Relaxed structures: Fm-3m ErAs(100) on P63/mmc InGaO3(0001)

6 cells of ErAs(100) on 10 of InGaO3(0001), with [03-1] along [4-510]; the film is strained by +0.2% and −3.5% in the plane and +0.7% along its normal. The learned potential PET-MAD placed the film on the substrate, for up to three pairs of terminations. DFT then relaxed up to 6 Å on each side of the interface, with the rest of the substrate held and the rest of the film rigid, and the same atoms of each slab alone.

The interface (30 As, 30 Er, 30 Ga, 30 In and 90 O atoms), relaxed in r2SCAN+rVV10:
210
Lattice="-1.6608 -8.6296 0 9.9645 -5.753 0 0 0 46.08" pbc="T T F"
O 1.264 -8.862 6.58
O 7.907 -8.862 6.58
O -0.396 -5.986 6.58
O 6.247 -5.986 6.58
O 4.586 -3.109 6.58
Ga 2.034 -10.335 7.281
Ga 8.677 -10.335 7.281
Ga 0.373 -7.459 7.281
Ga 7.016 -7.459 7.281
Ga 5.355 -4.582 7.281
O 4.94 -10.571 9.145
O 1.704 -10.522 9.062
O 8.347 -10.522 9.062
O 3.28 -7.694 9.145
O 0.043 -7.645 9.062
O 6.686 -7.645 9.062
O 1.619 -4.818 9.145
O 5.026 -4.769 9.062
O 8.262 -4.818 9.145
O -0.042 -1.941 9.145
In 6.601 -11.53 10.1
In 4.94 -8.653 10.1
In 3.279 -5.777 10.1
In 9.922 -5.777 10.1
In 1.618 -2.9 10.1
In 3.352 -11.488 10.257
In 1.691 -8.611 10.257
In 8.334 -8.611 10.257
In 0.03 -5.734 10.257
In 6.673 -5.734 10.257
O 8.314 -12.458 11.187
O 0.01 -9.581 11.187
O 6.653 -9.581 11.187
O 4.992 -6.705 11.187
O 3.332 -3.828 11.187
O 3.31 -9.593 11.264
O 1.65 -6.716 11.264
O 8.293 -6.716 11.264
O -0.011 -3.84 11.264
O 6.632 -3.84 11.264
Ga 8.304 -12.465 13.181
O 6.643 -11.506 13.181
Ga 3.321 -9.588 13.181
Ga 6.643 -9.588 13.181
O 1.661 -8.63 13.181
O 4.982 -8.63 13.181
O 8.304 -8.629 13.181
Ga 1.661 -6.712 13.181
Ga 4.982 -6.712 13.181
Ga 8.304 -6.712 13.181
O 0 -5.753 13.181
O 3.321 -5.753 13.181
O 6.643 -5.753 13.181
Ga 0 -3.835 13.181
Ga 3.322 -3.835 13.181
Ga 6.643 -3.835 13.181
O 1.661 -2.876 13.181
O 4.982 -2.877 13.181
Ga 1.661 -0.959 13.181
O 0 0 13.181
O 8.304 -12.465 15.136
O 3.321 -9.588 15.136
O 6.643 -9.588 15.136
O 1.661 -6.712 15.136
O 4.982 -6.712 15.136
O 8.304 -6.712 15.136
O 0 -3.835 15.136
O 3.322 -3.835 15.136
O 6.643 -3.835 15.136
O 1.661 -0.959 15.136
In 6.643 -11.506 16.188
In 1.661 -8.63 16.188
In 4.982 -8.63 16.188
In 8.304 -8.629 16.188
In 0 -5.753 16.188
In 3.321 -5.753 16.188
In 6.643 -5.753 16.188
In 1.661 -2.876 16.188
In 4.982 -2.877 16.188
In 0 0 16.188
O 4.982 -10.547 17.24
O 8.304 -10.547 17.24
O 0 -7.671 17.24
O 3.321 -7.671 17.24
O 6.643 -7.671 17.24
O 1.661 -4.794 17.24
O 4.982 -4.794 17.24
O 8.304 -4.794 17.24
O 0 -1.918 17.24
O 3.322 -1.918 17.24
O 6.643 -11.506 19.195
Ga 4.982 -10.547 19.195
Ga 8.304 -10.547 19.195
O 1.661 -8.63 19.195
O 4.982 -8.63 19.195
O 8.304 -8.629 19.195
Ga 0 -7.671 19.195
Ga 3.321 -7.671 19.195
Ga 6.643 -7.671 19.195
O 0 -5.753 19.195
O 3.321 -5.753 19.195
O 6.643 -5.753 19.195
Ga 1.661 -4.794 19.195
Ga 4.982 -4.794 19.195
Ga 8.304 -4.794 19.195
O 1.661 -2.876 19.195
O 4.982 -2.877 19.195
Ga 0 -1.918 19.195
Ga 3.322 -1.918 19.195
O 0 0 19.195
O 4.934 -10.597 21.085
O 8.32 -10.469 21.122
O -0.095 -7.664 21.126
O 3.336 -7.647 21.092
O 1.767 -4.75 21.141
O 6.661 -13.422 21.15
O 6.641 -7.65 21.204
O 3.292 -1.968 21.161
O -0.008 -1.863 21.178
O 5.021 -4.898 21.341
In 6.703 -11.487 21.958
In 4.969 -8.648 22.039
In 1.608 -8.575 22.082
In 0.056 -5.688 22.144
In 1.593 -2.862 22.231
In 4.97 -2.887 22.201
In 8.299 -14.378 22.344
In 3.291 -5.86 22.342
In 6.742 -5.725 22.288
In 8.31 -8.604 22.397
O 3.236 -9.574 23.099
O 6.41 -9.738 23.244
O 1.583 -6.717 23.163
O -0.004 -3.849 23.235
O 5.092 -12.275 23.34
O 8.351 -12.347 23.285
O 0.084 -9.523 23.32
O 8.267 -6.668 23.3
O 3.365 -3.881 23.376
O 4.534 -7.244 23.672
Ga 5.65 -10.936 24.576
Ga 3.626 -8.614 24.698
Ga 8.649 -12.111 25.128
Ga 0.332 -9.292 25.211
Ga 3.091 -3.811 25.162
O 4.126 -10.361 25.419
O 1.972 -8.27 25.433
O 1.782 -2.579 25.446
O 7.212 -10.975 25.513
O -1.158 -8.187 25.535
As 3.707 -4.761 27.197
As -0.193 -5.697 27.329
Er 2.224 -7.244 27.359
Er 3.491 -10.901 27.494
Er 7.229 -10.055 27.517
Er 1.074 -3.195 27.46
As 4.782 -8.463 27.583
As 8.578 -7.643 27.566
Er 8.32 -13.93 27.669
As 5.828 -12.464 27.7
Er 6.219 -6.192 27.698
As 0.874 -9.559 27.863
As 2.235 -7.083 30.414
As 1.131 -3.308 30.45
As 8.325 -13.827 30.539
Er 5.829 -12.382 30.495
As 3.34 -10.956 30.457
As 7.224 -10.003 30.471
Er 4.711 -8.545 30.457
Er 8.608 -7.62 30.473
As 6.083 -6.149 30.494
Er -0.257 -5.686 30.468
Er 3.595 -4.7 30.544
Er 0.851 -9.508 30.555
Er 8.321 -13.827 33.357
As 5.83 -12.389 33.357
Er 3.339 -10.95 33.357
Er 7.214 -9.992 33.357
As 0.848 -9.512 33.357
As 4.723 -8.553 33.357
As 8.598 -7.594 33.357
Er 2.231 -7.115 33.357
Er 6.107 -6.156 33.357
As -0.26 -5.677 33.357
As 3.616 -4.718 33.357
Er 1.124 -3.28 33.357
As 8.32 -13.825 36.256
Er 5.831 -12.388 36.287
As 3.338 -10.949 36.256
As 7.213 -9.99 36.256
Er 0.849 -9.511 36.287
Er 4.724 -8.553 36.287
Er 8.599 -7.594 36.287
As 2.231 -7.114 36.256
As 6.106 -6.155 36.256
Er -0.258 -5.676 36.287
Er 3.617 -4.717 36.287
As 1.123 -3.278 36.256
Er 8.32 -13.824 39.101
Er 3.338 -10.947 39.101
Er 7.213 -9.988 39.101
Er 2.231 -7.112 39.101
Er 6.106 -6.153 39.101
Er 1.124 -3.276 39.101
As 5.831 -12.386 39.263
As 0.848 -9.51 39.263
As 4.723 -8.551 39.263
As 8.599 -7.592 39.263
As -0.259 -5.674 39.263
As 3.616 -4.715 39.263

The strained slab of Fm-3m ErAs(100) alone (30 As and 30 Er atoms), relaxed in r2SCAN+rVV10:
60
Lattice="-1.6608 -8.6296 0 9.9645 -5.753 0 0 0 25.6" pbc="T T F"
As 5.803 -12.351 6.982
As 0.821 -9.475 6.982
As 4.696 -8.516 6.982
As 8.571 -7.557 6.982
As -0.287 -5.639 6.982
As 3.588 -4.681 6.982
Er 8.294 -13.789 7.153
Er 3.312 -10.913 7.153
Er 7.187 -9.954 7.153
Er 2.204 -7.078 7.153
Er 6.08 -6.119 7.153
Er 1.097 -3.242 7.153
As 8.294 -13.79 9.944
Er 5.803 -12.351 9.912
As 3.312 -10.913 9.944
As 7.187 -9.954 9.944
Er 0.821 -9.475 9.912
Er 4.696 -8.516 9.912
Er 8.571 -7.557 9.912
As 2.205 -7.078 9.944
As 6.08 -6.119 9.944
Er -0.286 -5.64 9.912
Er 3.589 -4.681 9.912
As 1.098 -3.242 9.944
Er 8.294 -13.79 12.801
As 5.803 -12.352 12.801
Er 3.312 -10.914 12.801
Er 7.187 -9.955 12.801
As 0.821 -9.475 12.801
As 4.696 -8.517 12.801
As 8.571 -7.558 12.801
Er 2.205 -7.078 12.801
Er 6.08 -6.119 12.801
As -0.286 -5.64 12.801
As 3.589 -4.681 12.801
Er 1.098 -3.243 12.801
As 8.293 -13.788 15.7
Er 5.804 -12.351 15.731
As 3.311 -10.912 15.7
As 7.186 -9.953 15.7
Er 0.822 -9.474 15.731
Er 4.697 -8.516 15.731
Er 8.572 -7.557 15.731
As 2.204 -7.077 15.7
As 6.079 -6.118 15.7
Er -0.285 -5.639 15.731
Er 3.59 -4.68 15.731
As 1.097 -3.241 15.7
Er 8.294 -13.787 18.546
Er 3.311 -10.91 18.546
Er 7.186 -9.951 18.546
Er 2.204 -7.075 18.546
Er 6.079 -6.116 18.546
Er 1.097 -3.239 18.546
As 5.804 -12.349 18.707
As 0.822 -9.473 18.707
As 4.697 -8.514 18.707
As 8.572 -7.555 18.707
As -0.285 -5.637 18.707
As 3.59 -4.679 18.707
